Relaxed structures from a DFT study of SiH4 adsorbed on Ni/Si-terminated NiSi(111) precovered with 0.6 iPr-dad per nm²

They can include metastable forms and reference structures, such as a clean host or a free molecule. Learned potentials proposed many of the starting structures, and made any amorphous part.

A slab (C8H20N2Ni56Si65), relaxed in rev-vdW-DF2 with the first 68 atoms held:
151
Lattice="12.7812 0 0 -2.3901 12.0786 0 0 0 25" pbc="T T F"
Si 12.391 1.375 6
Si 5.402 4.395 6
Si 11.195 7.415 6
Si 4.207 10.434 6
Ni 7.761 0.351 6.214
Ni 0.773 3.371 6.214
Ni 6.566 6.391 6.214
Ni -0.422 9.41 6.214
Si 2.795 2.331 6.349
Si 8.588 5.351 6.349
Si 1.6 8.37 6.349
Si 7.393 11.39 6.349
Si 8.068 2.721 6.425
Si 1.08 5.741 6.425
Si 6.873 8.76 6.425
Si -0.115 11.78 6.425
Ni 10.09 1.681 6.56
Ni 3.102 4.701 6.56
Ni 8.895 7.721 6.56
Ni 1.907 10.74 6.56
Si 5.46 0.657 6.774
Si 11.253 3.677 6.774
Si 4.265 6.697 6.774
Si 10.058 9.716 6.774
Ni 4.741 2.824 7.511
Ni 10.534 5.844 7.511
Ni 3.546 8.863 7.511
Ni 9.339 11.883 7.511
Ni 1.213 1.257 7.78
Ni 7.007 4.277 7.78
Ni 0.018 7.296 7.78
Ni 5.811 10.316 7.78
Si 7.483 0.404 8.517
Si 0.494 3.424 8.517
Si 6.288 6.443 8.517
Si -0.701 9.463 8.517
Ni 8.646 2.4 8.731
Ni 1.658 5.42 8.731
Ni 7.451 8.439 8.731
Ni 0.463 11.459 8.731
Si 10.668 1.36 8.866
Si 3.16 1.75 8.942
Si 3.68 4.379 8.866
Si 8.953 4.77 8.942
Si 9.473 7.399 8.866
Si 1.965 7.789 8.942
Si 2.485 10.419 8.866
Si 7.758 10.809 8.942
Ni 5.182 0.71 9.077
Ni 10.975 3.73 9.077
Ni 3.987 6.749 9.077
Ni 9.78 9.769 9.077
Si 6.345 2.706 9.291
Si -0.643 5.725 9.291
Si 5.15 8.745 9.291
Si -1.838 11.765 9.291
Ni -0.167 1.853 10.028
Ni 5.627 4.873 10.028
Ni -1.362 7.892 10.028
Ni 4.432 10.912 10.028
Ni 9.087 0.286 10.296
Ni 2.099 3.305 10.296
Ni 7.892 6.325 10.296
Ni 0.903 9.345 10.296
Si 8.368 2.453 11.033
Si 1.38 5.472 11.033
Si 7.173 8.492 11.033
Si 0.185 11.512 11.033
Ni 3.716 1.421 11.236
Ni 2.55 7.463 11.206
Ni 8.319 10.474 11.211
Ni 9.526 4.471 11.258
Si 5.724 0.35 11.408
Si 11.531 3.377 11.394
Si 4.038 3.795 11.437
Si 4.568 6.433 11.393
Si 10.334 9.427 11.398
Si 9.84 6.83 11.453
Si 2.839 9.811 11.495
Si 11.001 0.746 11.577
Ni 6.055 2.73 11.585
Ni -0.925 5.761 11.589
Ni 4.875 8.781 11.576
Ni -2.155 11.804 11.575
Si 7.246 4.724 11.741
Si 1.424 1.723 11.841
Si 0.275 7.748 11.782
Si 6.04 10.797 11.77
Ni 7.669 0.885 12.491
Ni -0.473 9.923 12.49
Ni 0.697 3.908 12.575
Ni 6.429 6.96 12.69
Ni 2.977 5.357 12.81
Ni 8.739 8.383 12.841
Ni 9.929 2.317 12.88
Ni 1.754 11.363 12.857
Si 3.429 1.345 13.613
Si 2.271 7.43 13.598
Si 7.953 10.449 13.596
Ni 4.536 3.433 13.66
Si 9.23 4.402 13.665
Ni 10.304 6.499 13.674
Ni 3.379 9.523 13.731
Si -1.644 11.393 13.827
Si 11.836 2.963 13.94
Ni 6.898 4.513 13.905
Ni 11.5 0.489 13.97
Si 6.429 2.263 13.992
Si -0.496 5.443 13.977
Si 4.938 5.697 13.993
Ni -0.127 7.689 13.973
Si 5.441 8.573 14.031
Si 10.709 8.893 13.959
Ni 5.663 10.786 13.956
Si 3.694 11.903 14.049
Ni 1.067 1.678 14.156
Si 2.373 3.622 14.175
Si 8.083 6.558 14.217
Si 9.142 0.647 14.312
Si 1.128 9.573 14.271
H 11.201 0.304 15.527
N 4.977 6.331 15.626
H 1.321 1.823 15.727
C 5.485 7.663 15.864
Si -0.177 1.085 16.019
H 9.97 7.108 16.032
N 7.9 7.183 15.972
H 4.053 4.642 16.343
H 2.326 6.434 16.353
C 6.824 7.795 16.413
H 4.785 8.28 16.452
C 4.32 5.637 16.75
H 9.25 9.444 16.712
C 9.163 7.265 16.77
H 11.987 2.135 16.891
H -2.051 12.056 16.887
H 9.063 5.14 17.23
C 3.024 6.319 17.197
H 6.961 8.516 17.228
C 9.393 8.62 17.429
H 6.19 4.884 17.565
H 3.21 7.316 17.627
C 9.2 6.098 17.754
H 10.433 8.663 17.782
C 5.289 5.412 17.91
H 2.529 5.713 17.97
H 10.174 6.075 18.264
H 8.743 8.788 18.302
H 5.595 6.369 18.366
H 8.408 6.197 18.513
H 4.808 4.811 18.695

A slab (C8H20N2Ni56Si65), relaxed in rev-vdW-DF2 with the first 68 atoms held:
151
Lattice="12.7812 0 0 -2.3901 12.0786 0 0 0 25" pbc="T T F"
Si 12.391 1.375 6
Si 5.402 4.395 6
Si 11.195 7.415 6
Si 4.207 10.434 6
Ni 7.761 0.351 6.214
Ni 0.773 3.371 6.214
Ni 6.566 6.391 6.214
Ni -0.422 9.41 6.214
Si 2.795 2.331 6.349
Si 8.588 5.351 6.349
Si 1.6 8.37 6.349
Si 7.393 11.39 6.349
Si 8.068 2.721 6.425
Si 1.08 5.741 6.425
Si 6.873 8.76 6.425
Si -0.115 11.78 6.425
Ni 10.09 1.681 6.56
Ni 3.102 4.701 6.56
Ni 8.895 7.721 6.56
Ni 1.907 10.74 6.56
Si 5.46 0.657 6.774
Si 11.253 3.677 6.774
Si 4.265 6.697 6.774
Si 10.058 9.716 6.774
Ni 4.741 2.824 7.511
Ni 10.534 5.844 7.511
Ni 3.546 8.863 7.511
Ni 9.339 11.883 7.511
Ni 1.213 1.257 7.78
Ni 7.007 4.277 7.78
Ni 0.018 7.296 7.78
Ni 5.811 10.316 7.78
Si 7.483 0.404 8.517
Si 0.494 3.424 8.517
Si 6.288 6.443 8.517
Si -0.701 9.463 8.517
Ni 8.646 2.4 8.731
Ni 1.658 5.42 8.731
Ni 7.451 8.439 8.731
Ni 0.463 11.459 8.731
Si 10.668 1.36 8.866
Si 3.16 1.75 8.942
Si 3.68 4.379 8.866
Si 8.953 4.77 8.942
Si 9.473 7.399 8.866
Si 1.965 7.789 8.942
Si 2.485 10.419 8.866
Si 7.758 10.809 8.942
Ni 5.182 0.71 9.077
Ni 10.975 3.73 9.077
Ni 3.987 6.749 9.077
Ni 9.78 9.769 9.077
Si 6.345 2.706 9.291
Si -0.643 5.725 9.291
Si 5.15 8.745 9.291
Si -1.838 11.765 9.291
Ni -0.167 1.853 10.028
Ni 5.627 4.873 10.028
Ni -1.362 7.892 10.028
Ni 4.432 10.912 10.028
Ni 9.087 0.286 10.296
Ni 2.099 3.305 10.296
Ni 7.892 6.325 10.296
Ni 0.903 9.345 10.296
Si 8.368 2.453 11.033
Si 1.38 5.472 11.033
Si 7.173 8.492 11.033
Si 0.185 11.512 11.033
Ni 3.73 1.419 11.23
Ni 2.546 7.46 11.216
Ni 8.324 10.478 11.23
Ni 9.525 4.469 11.258
Si 5.738 0.349 11.416
Si 11.533 3.386 11.412
Si 4.034 3.785 11.443
Si 4.549 6.413 11.411
Si 10.347 9.43 11.411
Si 11.015 0.771 11.491
Si 9.837 6.831 11.454
Si 2.848 9.808 11.484
Ni 6.06 2.725 11.578
Ni -0.929 5.768 11.582
Ni 4.877 8.77 11.577
Ni -2.132 11.8 11.568
Si 7.245 4.721 11.734
Si 1.438 1.722 11.791
Si 0.264 7.761 11.785
Si 6.039 10.796 11.779
Ni 7.676 0.888 12.536
Ni 0.691 3.901 12.533
Ni -0.493 9.95 12.551
Ni 6.427 6.942 12.678
Ni 2.954 5.301 12.845
Ni 8.736 8.373 12.845
Ni 1.756 11.349 12.845
Ni 9.944 2.337 12.856
Si 3.385 1.31 13.625
Si 2.251 7.37 13.613
Si 7.987 10.438 13.627
Ni 11.497 0.462 13.724
Ni 4.498 3.405 13.659
Si 9.246 4.384 13.673
Ni 10.3 6.481 13.673
Ni 3.379 9.48 13.722
Ni 6.894 4.482 13.896
Si -0.528 5.367 13.948
Si -1.747 11.403 13.932
Ni 1.042 1.597 13.986
Si 6.371 2.241 13.985
Si 11.899 2.842 14.025
Si 4.931 5.664 13.978
Ni -0.142 7.64 13.967
Si 5.457 8.558 14.025
Si 10.703 8.87 13.967
Ni 5.66 10.775 13.969
Si 3.681 11.869 14.033
Si 2.291 3.503 14.23
Si 8.078 6.525 14.203
Si 1.141 9.519 14.212
Si 9.287 0.573 14.254
N 4.974 6.306 15.606
C 5.492 7.632 15.854
H 9.97 7.043 16.027
N 7.901 7.129 15.966
H 4.008 4.628 16.298
H 2.341 6.476 16.378
C 6.831 7.748 16.41
H 4.794 8.249 16.444
H 0.158 10.953 16.384
H 3.896 0.899 16.611
C 4.312 5.604 16.724
C 9.163 7.182 16.769
H 9.268 9.361 16.777
H 9.047 5.044 17.164
C 3.044 6.313 17.209
H 6.971 8.458 17.234
Si 2.872 0.037 17.271
H 6.17 4.776 17.49
C 9.399 8.514 17.469
H 1.639 0.825 17.553
C 9.191 5.985 17.716
H 3.267 7.287 17.672
H 10.438 8.535 17.83
C 5.291 5.322 17.863
H 2.539 5.694 17.966
H 10.164 5.94 18.225
H 5.633 6.258 18.337
H 8.746 8.661 18.343
H 8.399 6.066 18.478
H 4.804 4.716 18.641
H 1.039 11.59 18.555

A slab (C8H20N2Ni56Si65), relaxed in rev-vdW-DF2 with the first 68 atoms held:
151
Lattice="12.7812 0 0 -2.3901 12.0786 0 0 0 25" pbc="T T F"
Si 12.391 1.375 6
Si 5.402 4.395 6
Si 11.195 7.415 6
Si 4.207 10.434 6
Ni 7.761 0.351 6.214
Ni 0.773 3.371 6.214
Ni 6.566 6.391 6.214
Ni -0.422 9.41 6.214
Si 2.795 2.331 6.349
Si 8.588 5.351 6.349
Si 1.6 8.37 6.349
Si 7.393 11.39 6.349
Si 8.068 2.721 6.425
Si 1.08 5.741 6.425
Si 6.873 8.76 6.425
Si -0.115 11.78 6.425
Ni 10.09 1.681 6.56
Ni 3.102 4.701 6.56
Ni 8.895 7.721 6.56
Ni 1.907 10.74 6.56
Si 5.46 0.657 6.774
Si 11.253 3.677 6.774
Si 4.265 6.697 6.774
Si 10.058 9.716 6.774
Ni 4.741 2.824 7.511
Ni 10.534 5.844 7.511
Ni 3.546 8.863 7.511
Ni 9.339 11.883 7.511
Ni 1.213 1.257 7.78
Ni 7.007 4.277 7.78
Ni 0.018 7.296 7.78
Ni 5.811 10.316 7.78
Si 7.483 0.404 8.517
Si 0.494 3.424 8.517
Si 6.288 6.443 8.517
Si -0.701 9.463 8.517
Ni 8.646 2.4 8.731
Ni 1.658 5.42 8.731
Ni 7.451 8.439 8.731
Ni 0.463 11.459 8.731
Si 10.668 1.36 8.866
Si 3.16 1.75 8.942
Si 3.68 4.379 8.866
Si 8.953 4.77 8.942
Si 9.473 7.399 8.866
Si 1.965 7.789 8.942
Si 2.485 10.419 8.866
Si 7.758 10.809 8.942
Ni 5.182 0.71 9.077
Ni 10.975 3.73 9.077
Ni 3.987 6.749 9.077
Ni 9.78 9.769 9.077
Si 6.345 2.706 9.291
Si -0.643 5.725 9.291
Si 5.15 8.745 9.291
Si -1.838 11.765 9.291
Ni -0.167 1.853 10.028
Ni 5.627 4.873 10.028
Ni -1.362 7.892 10.028
Ni 4.432 10.912 10.028
Ni 9.087 0.286 10.296
Ni 2.099 3.305 10.296
Ni 7.892 6.325 10.296
Ni 0.903 9.345 10.296
Si 8.368 2.453 11.033
Si 1.38 5.472 11.033
Si 7.173 8.492 11.033
Si 0.185 11.512 11.033
Ni 9.534 4.438 11.214
Ni 2.532 7.459 11.23
Ni 8.328 10.479 11.234
Ni 3.731 1.449 11.258
Si 5.74 0.367 11.412
Si 11.021 0.767 11.444
Si 11.537 3.394 11.411
Si 4.552 6.411 11.408
Si 10.334 9.406 11.417
Si 4.044 3.81 11.453
Si 9.833 6.786 11.49
Si 2.834 9.831 11.489
Ni 6.059 2.749 11.581
Ni -0.917 5.75 11.576
Ni 4.857 8.78 11.57
Ni -2.124 11.785 11.578
Si 1.452 1.701 11.735
Si 7.253 4.742 11.788
Si 0.247 7.775 11.776
Si 6.036 10.781 11.793
Ni 7.679 0.883 12.533
Ni 6.497 6.925 12.541
Ni -0.509 9.949 12.534
Ni 0.633 3.924 12.679
Ni 9.942 2.287 12.846
Ni 2.944 5.352 12.844
Ni 8.741 8.329 12.851
Ni 1.762 11.399 12.854
Si 9.239 4.364 13.609
Si 2.194 7.414 13.628
Si 7.983 10.371 13.633
Ni 11.486 0.389 13.66
Si 3.452 1.367 13.673
Ni 4.508 3.464 13.673
Ni 10.364 6.467 13.726
Ni 3.321 9.517 13.718
Ni 1.099 1.468 13.897
Si 6.461 2.35 13.948
Si 5.253 8.379 13.938
Si 11.917 2.649 13.981
Ni 6.848 4.622 13.969
Si -0.34 5.542 14.025
Si 4.912 5.853 13.964
Ni -0.134 7.758 13.964
Si 10.668 8.851 14.028
Ni 5.641 10.656 13.989
Si -1.809 11.305 13.983
Si 3.717 11.9 14.025
Si 9.28 0.485 14.225
Si 2.285 3.508 14.203
Si 8.119 6.511 14.244
Si 1.11 9.628 14.232
N 11.956 3.297 15.607
C -0.298 4.621 15.852
H 4.178 4.026 16.03
N 2.108 4.107 15.966
H 10.971 1.633 16.304
H 9.329 3.507 16.384
C 1.04 4.726 16.412
H -0.991 5.241 16.444
C 11.288 2.606 16.727
C 3.368 4.147 16.773
H 3.469 6.325 16.828
H 3.255 2 17.122
C 10.031 3.332 17.213
H 1.18 5.426 17.244
H -0.498 7.519 17.369
H -0.255 9.947 17.432
H 0.357 1.758 17.492
C 3.598 5.464 17.502
H 1.725 8.505 17.463
C 3.396 2.929 17.695
H 10.268 4.303 17.676
C 12.266 2.315 17.865
H 4.634 5.479 17.87
Si 0.309 8.653 17.907
H 9.518 2.721 17.971
H 4.368 2.875 18.205
H -0.162 3.249 18.335
H 2.939 5.591 18.375
H 2.603 2.994 18.456
H 11.774 1.718 18.646
H 0.264 8.608 19.401

A slab (C8H20N2Ni56Si65), relaxed in rev-vdW-DF2 with the first 68 atoms held:
151
Lattice="12.7812 0 0 -2.3901 12.0786 0 0 0 25" pbc="T T F"
Si 12.391 1.375 6
Si 5.402 4.395 6
Si 11.195 7.415 6
Si 4.207 10.434 6
Ni 7.761 0.351 6.214
Ni 0.773 3.371 6.214
Ni 6.566 6.391 6.214
Ni -0.422 9.41 6.214
Si 2.795 2.331 6.349
Si 8.588 5.351 6.349
Si 1.6 8.37 6.349
Si 7.393 11.39 6.349
Si 8.068 2.721 6.425
Si 1.08 5.741 6.425
Si 6.873 8.76 6.425
Si -0.115 11.78 6.425
Ni 10.09 1.681 6.56
Ni 3.102 4.701 6.56
Ni 8.895 7.721 6.56
Ni 1.907 10.74 6.56
Si 5.46 0.657 6.774
Si 11.253 3.677 6.774
Si 4.265 6.697 6.774
Si 10.058 9.716 6.774
Ni 4.741 2.824 7.511
Ni 10.534 5.844 7.511
Ni 3.546 8.863 7.511
Ni 9.339 11.883 7.511
Ni 1.213 1.257 7.78
Ni 7.007 4.277 7.78
Ni 0.018 7.296 7.78
Ni 5.811 10.316 7.78
Si 7.483 0.404 8.517
Si 0.494 3.424 8.517
Si 6.288 6.443 8.517
Si -0.701 9.463 8.517
Ni 8.646 2.4 8.731
Ni 1.658 5.42 8.731
Ni 7.451 8.439 8.731
Ni 0.463 11.459 8.731
Si 10.668 1.36 8.866
Si 3.16 1.75 8.942
Si 3.68 4.379 8.866
Si 8.953 4.77 8.942
Si 9.473 7.399 8.866
Si 1.965 7.789 8.942
Si 2.485 10.419 8.866
Si 7.758 10.809 8.942
Ni 5.182 0.71 9.077
Ni 10.975 3.73 9.077
Ni 3.987 6.749 9.077
Ni 9.78 9.769 9.077
Si 6.345 2.706 9.291
Si -0.643 5.725 9.291
Si 5.15 8.745 9.291
Si -1.838 11.765 9.291
Ni -0.167 1.853 10.028
Ni 5.627 4.873 10.028
Ni -1.362 7.892 10.028
Ni 4.432 10.912 10.028
Ni 9.087 0.286 10.296
Ni 2.099 3.305 10.296
Ni 7.892 6.325 10.296
Ni 0.903 9.345 10.296
Si 8.368 2.453 11.033
Si 1.38 5.472 11.033
Si 7.173 8.492 11.033
Si 0.185 11.512 11.033
Ni 3.741 1.421 11.216
Ni 9.519 4.439 11.23
Ni 2.535 7.459 11.23
Ni 8.33 10.508 11.259
Si 5.744 0.374 11.411
Si 11.542 3.391 11.411
Si 4.543 6.388 11.416
Si 10.338 9.425 11.412
Si 2.839 9.825 11.443
Si 11.032 0.792 11.454
Si 4.043 3.769 11.484
Si 9.82 6.811 11.491
Ni 6.071 2.731 11.576
Ni -0.938 5.761 11.568
Ni 4.865 8.764 11.578
Ni -2.124 11.807 11.582
Si 6.05 10.76 11.735
Si 1.459 1.722 11.785
Si 7.234 4.757 11.779
Si 0.243 7.762 11.791
Ni 6.481 6.927 12.536
Ni -0.504 9.941 12.533
Ni 0.702 3.911 12.551
Ni 7.622 0.903 12.679
Ni 9.932 2.334 12.845
Ni 2.951 5.31 12.845
Ni 1.759 11.341 12.845
Ni 8.749 8.377 12.856
Si 3.446 1.332 13.613
Si 9.182 4.399 13.627
Si 2.19 7.349 13.625
Ni 11.495 0.443 13.674
Ni 4.574 3.442 13.722
Ni 10.302 6.501 13.724
Ni 3.303 9.444 13.658
Si 8.051 10.425 13.674
Si -0.552 5.364 13.931
Ni 5.699 10.523 13.897
Si -1.723 11.407 13.948
Ni 1.053 1.601 13.967
Si 6.65 2.518 14.024
Si 11.899 2.831 13.966
Ni 6.855 4.736 13.969
Si 4.876 5.83 14.033
Ni -0.154 7.637 13.986
Si 5.177 8.281 13.985
Si 10.704 8.881 14.025
Si 3.736 11.703 13.977
Si 9.273 0.488 14.206
Si 2.336 3.48 14.213
Si 1.096 9.542 14.23
Si 8.091 6.612 14.254
N 6.169 0.265 15.607
C 6.684 1.592 15.854
H 11.163 1.007 16.032
N 9.094 1.096 15.967
H 2.813 10.665 16.296
H 3.539 0.44 16.381
C 8.022 1.713 16.409
H 5.984 2.208 16.443
H 1.337 4.912 16.391
H 2.697 6.93 16.611
H 10.46 3.339 16.745
C 3.118 11.64 16.724
C 10.355 1.159 16.77
C 4.242 0.271 17.212
H 8.16 2.427 17.23
H 7.846 11.107 17.202
Si 1.67 6.075 17.275
C 10.592 2.503 17.45
H 4.977 10.809 17.486
H 0.442 6.87 17.557
H 4.466 1.243 17.679
C 7.989 12.057 17.738
H 11.632 2.53 17.808
C 4.099 11.355 17.861
H 1.345 11.728 17.966
H 6.832 0.211 18.335
H 9.94 2.662 18.322
H 8.962 12.02 18.25
H 9.586 0.074 18.497
H 2.226 5.551 18.56
H 3.612 10.748 18.639

A slab (C8H20N2Ni56Si65), relaxed in rev-vdW-DF2 with the first 68 atoms held:
151
Lattice="12.7812 0 0 -2.3901 12.0786 0 0 0 25" pbc="T T F"
Si 12.391 1.375 6
Si 5.402 4.395 6
Si 11.195 7.415 6
Si 4.207 10.434 6
Ni 7.761 0.351 6.214
Ni 0.773 3.371 6.214
Ni 6.566 6.391 6.214
Ni -0.422 9.41 6.214
Si 2.795 2.331 6.349
Si 8.588 5.351 6.349
Si 1.6 8.37 6.349
Si 7.393 11.39 6.349
Si 8.068 2.721 6.425
Si 1.08 5.741 6.425
Si 6.873 8.76 6.425
Si -0.115 11.78 6.425
Ni 10.09 1.681 6.56
Ni 3.102 4.701 6.56
Ni 8.895 7.721 6.56
Ni 1.907 10.74 6.56
Si 5.46 0.657 6.774
Si 11.253 3.677 6.774
Si 4.265 6.697 6.774
Si 10.058 9.716 6.774
Ni 4.741 2.824 7.511
Ni 10.534 5.844 7.511
Ni 3.546 8.863 7.511
Ni 9.339 11.883 7.511
Ni 1.213 1.257 7.78
Ni 7.007 4.277 7.78
Ni 0.018 7.296 7.78
Ni 5.811 10.316 7.78
Si 7.483 0.404 8.517
Si 0.494 3.424 8.517
Si 6.288 6.443 8.517
Si -0.701 9.463 8.517
Ni 8.646 2.4 8.731
Ni 1.658 5.42 8.731
Ni 7.451 8.439 8.731
Ni 0.463 11.459 8.731
Si 10.668 1.36 8.866
Si 3.16 1.75 8.942
Si 3.68 4.379 8.866
Si 8.953 4.77 8.942
Si 9.473 7.399 8.866
Si 1.965 7.789 8.942
Si 2.485 10.419 8.866
Si 7.758 10.809 8.942
Ni 5.182 0.71 9.077
Ni 10.975 3.73 9.077
Ni 3.987 6.749 9.077
Ni 9.78 9.769 9.077
Si 6.345 2.706 9.291
Si -0.643 5.725 9.291
Si 5.15 8.745 9.291
Si -1.838 11.765 9.291
Ni -0.167 1.853 10.028
Ni 5.627 4.873 10.028
Ni -1.362 7.892 10.028
Ni 4.432 10.912 10.028
Ni 9.087 0.286 10.296
Ni 2.099 3.305 10.296
Ni 7.892 6.325 10.296
Ni 0.903 9.345 10.296
Si 8.368 2.453 11.033
Si 1.38 5.472 11.033
Si 7.173 8.492 11.033
Si 0.185 11.512 11.033
Ni 3.741 1.421 11.216
Ni 9.519 4.439 11.23
Ni 2.535 7.459 11.229
Ni 8.33 10.508 11.259
Si 5.744 0.374 11.411
Si 11.541 3.391 11.41
Si 4.543 6.388 11.416
Si 10.338 9.425 11.412
Si 2.839 9.825 11.443
Si 11.032 0.791 11.454
Si 4.043 3.769 11.484
Si 9.82 6.811 11.491
Ni 6.071 2.731 11.577
Ni -0.937 5.761 11.568
Ni 4.865 8.765 11.578
Ni -2.124 11.807 11.582
Si 6.05 10.76 11.735
Si 1.459 1.721 11.785
Si 7.234 4.757 11.779
Si 0.243 7.762 11.791
Ni 6.48 6.928 12.536
Ni -0.504 9.94 12.533
Ni 0.702 3.911 12.55
Ni 7.622 0.904 12.68
Ni 9.931 2.334 12.845
Ni 2.951 5.31 12.844
Ni 1.759 11.341 12.844
Ni 8.749 8.377 12.856
Si 3.445 1.332 13.612
Si 9.182 4.398 13.626
Si 2.19 7.349 13.625
Ni 11.495 0.443 13.675
Ni 4.573 3.442 13.722
Ni 10.302 6.501 13.724
Ni 3.303 9.445 13.658
Si 8.05 10.424 13.674
Si -0.552 5.363 13.932
Ni 5.698 10.523 13.897
Si -1.723 11.407 13.948
Ni 1.053 1.6 13.967
Si 6.648 2.518 14.025
Si 11.899 2.83 13.964
Ni 6.854 4.736 13.969
Si 4.875 5.83 14.033
Ni -0.153 7.636 13.986
Si 5.177 8.282 13.985
Si 10.705 8.881 14.025
Si 3.735 11.703 13.978
Si 9.273 0.488 14.206
Si 2.335 3.481 14.213
Si 1.097 9.542 14.23
Si 8.091 6.612 14.254
N 6.168 0.264 15.607
C 6.682 1.592 15.854
H 11.161 0.997 16.033
N 9.093 1.098 15.966
H 2.823 10.66 16.302
H 3.53 0.415 16.37
C 8.02 1.714 16.409
H 5.982 2.207 16.444
H 1.46 4.916 16.372
H 2.659 7.029 16.639
H 10.465 3.346 16.699
C 3.117 11.64 16.725
C 10.354 1.169 16.769
C 4.233 0.262 17.203
H 8.159 2.429 17.229
H 7.835 11.126 17.243
Si 1.681 6.095 17.271
C 10.598 2.525 17.42
H 0.391 6.794 17.526
H 4.98 10.831 17.501
H 4.446 1.242 17.66
C 10.372 0.008 17.76
H 11.639 2.556 17.775
C 4.094 11.37 17.868
H 1.341 11.723 17.963
H 6.815 0.231 18.341
H 9.95 2.704 18.292
H 8.954 12.055 18.273
H 9.58 0.122 18.516
H 2.242 5.603 18.567
H 3.61 10.761 18.647

A slab (C8H20N2Ni56Si65), relaxed in rev-vdW-DF2 with the first 68 atoms held:
151
Lattice="12.7812 0 0 -2.3901 12.0786 0 0 0 30" pbc="T T F"
Si 12.391 1.375 6
Si 5.402 4.395 6
Si 11.195 7.415 6
Si 4.207 10.434 6
Ni 7.761 0.351 6.214
Ni 0.773 3.371 6.214
Ni 6.566 6.391 6.214
Ni -0.422 9.41 6.214
Si 2.795 2.331 6.349
Si 8.588 5.351 6.349
Si 1.6 8.37 6.349
Si 7.393 11.39 6.349
Si 8.068 2.721 6.425
Si 1.08 5.741 6.425
Si 6.873 8.76 6.425
Si -0.115 11.78 6.425
Ni 10.09 1.681 6.56
Ni 3.102 4.701 6.56
Ni 8.895 7.721 6.56
Ni 1.907 10.74 6.56
Si 5.46 0.657 6.774
Si 11.253 3.677 6.774
Si 4.265 6.697 6.774
Si 10.058 9.716 6.774
Ni 4.741 2.824 7.511
Ni 10.534 5.844 7.511
Ni 3.546 8.863 7.511
Ni 9.339 11.883 7.511
Ni 1.213 1.257 7.78
Ni 7.007 4.277 7.78
Ni 0.018 7.296 7.78
Ni 5.811 10.316 7.78
Si 7.483 0.404 8.517
Si 0.494 3.424 8.517
Si 6.288 6.443 8.517
Si -0.701 9.463 8.517
Ni 8.646 2.4 8.731
Ni 1.658 5.42 8.731
Ni 7.451 8.439 8.731
Ni 0.463 11.459 8.731
Si 10.668 1.36 8.866
Si 3.16 1.75 8.942
Si 3.68 4.379 8.866
Si 8.953 4.77 8.942
Si 9.473 7.399 8.866
Si 1.965 7.789 8.942
Si 2.485 10.419 8.866
Si 7.758 10.809 8.942
Ni 5.182 0.71 9.077
Ni 10.975 3.73 9.077
Ni 3.987 6.749 9.077
Ni 9.78 9.769 9.077
Si 6.345 2.706 9.291
Si -0.643 5.725 9.291
Si 5.15 8.745 9.291
Si -1.838 11.765 9.291
Ni -0.167 1.853 10.028
Ni 5.627 4.873 10.028
Ni -1.362 7.892 10.028
Ni 4.432 10.912 10.028
Ni 9.087 0.286 10.296
Ni 2.099 3.305 10.296
Ni 7.892 6.325 10.296
Ni 0.903 9.345 10.296
Si 8.368 2.453 11.033
Si 1.38 5.472 11.033
Si 7.173 8.492 11.033
Si 0.185 11.512 11.033
Ni 3.725 1.42 11.228
Ni 9.522 4.438 11.235
Ni 8.338 10.476 11.214
Ni 2.534 7.488 11.257
Si 5.747 0.373 11.406
Si 11.529 3.367 11.417
Si 4.544 6.408 11.412
Si 9.826 6.806 11.443
Si 10.343 9.434 11.41
Si 11.027 0.745 11.492
Si 4.029 3.791 11.491
Si 2.849 9.849 11.452
Ni 6.052 2.743 11.57
Ni -0.929 5.744 11.577
Ni 4.865 8.791 11.583
Ni -2.111 11.791 11.576
Si 0.254 7.739 11.734
Si 1.441 1.737 11.779
Si 7.229 4.743 11.794
Si 6.059 10.784 11.789
Ni 7.687 0.889 12.544
Ni 0.689 3.908 12.534
Ni 6.481 6.924 12.534
Ni -0.561 9.964 12.678
Ni 8.747 8.325 12.846
Ni 1.749 11.393 12.839
Ni 9.937 2.29 12.855
Ni 2.955 5.359 12.855
Si 3.399 1.379 13.625
Si 9.176 4.333 13.632
Si 8.042 10.401 13.611
Ni 11.56 0.425 13.725
Ni 4.513 3.482 13.72
Ni 10.291 6.426 13.655
Si 2.261 7.407 13.673
Ni 3.309 9.506 13.673
Si 6.443 2.341 13.938
Ni -0.095 7.505 13.895
Ni 1.067 1.718 13.97
Si 11.869 2.809 14.028
Ni 6.834 4.618 13.988
Si -0.615 5.263 13.981
Si 4.91 5.864 14.024
Si 5.258 8.388 13.951
Si 10.723 8.687 13.975
Ni 5.649 10.662 13.967
Si -1.532 11.579 14.023
Si 3.712 11.894 13.966
Si 9.311 0.468 14.242
Si 8.084 6.523 14.224
Si 1.089 9.546 14.199
Si 2.303 3.593 14.25
N 10.759 9.331 15.603
C -1.495 10.656 15.853
H 2.978 10.047 16.032
N 0.909 10.138 15.965
H 9.725 7.686 16.275
C -0.158 10.754 16.418
H -2.189 11.274 16.446
H 8.171 9.628 16.462
C 10.095 8.631 16.719
H 4.664 0.272 16.825
C 2.168 10.174 16.774
H 2.033 8.028 17.127
C 8.883 9.39 17.266
H -0.018 11.441 17.263
H -0.875 7.646 17.402
C 2.403 11.49 17.502
C 2.187 8.956 17.697
C 11.092 8.26 17.816
H 9.17 10.328 17.766
H 3.44 11.506 17.867
H 8.367 8.765 18.01
H 3.162 8.893 18.199
H -1.249 9.159 18.277
H 1.744 11.618 18.375
H 1.403 9.028 18.466
H 10.59 7.691 18.613
H -0.67 11.907 19.605
H 9.922 11.226 20.408
Si -1.408 11.268 20.736
H -0.891 9.883 20.919
H -1.184 12.06 21.975
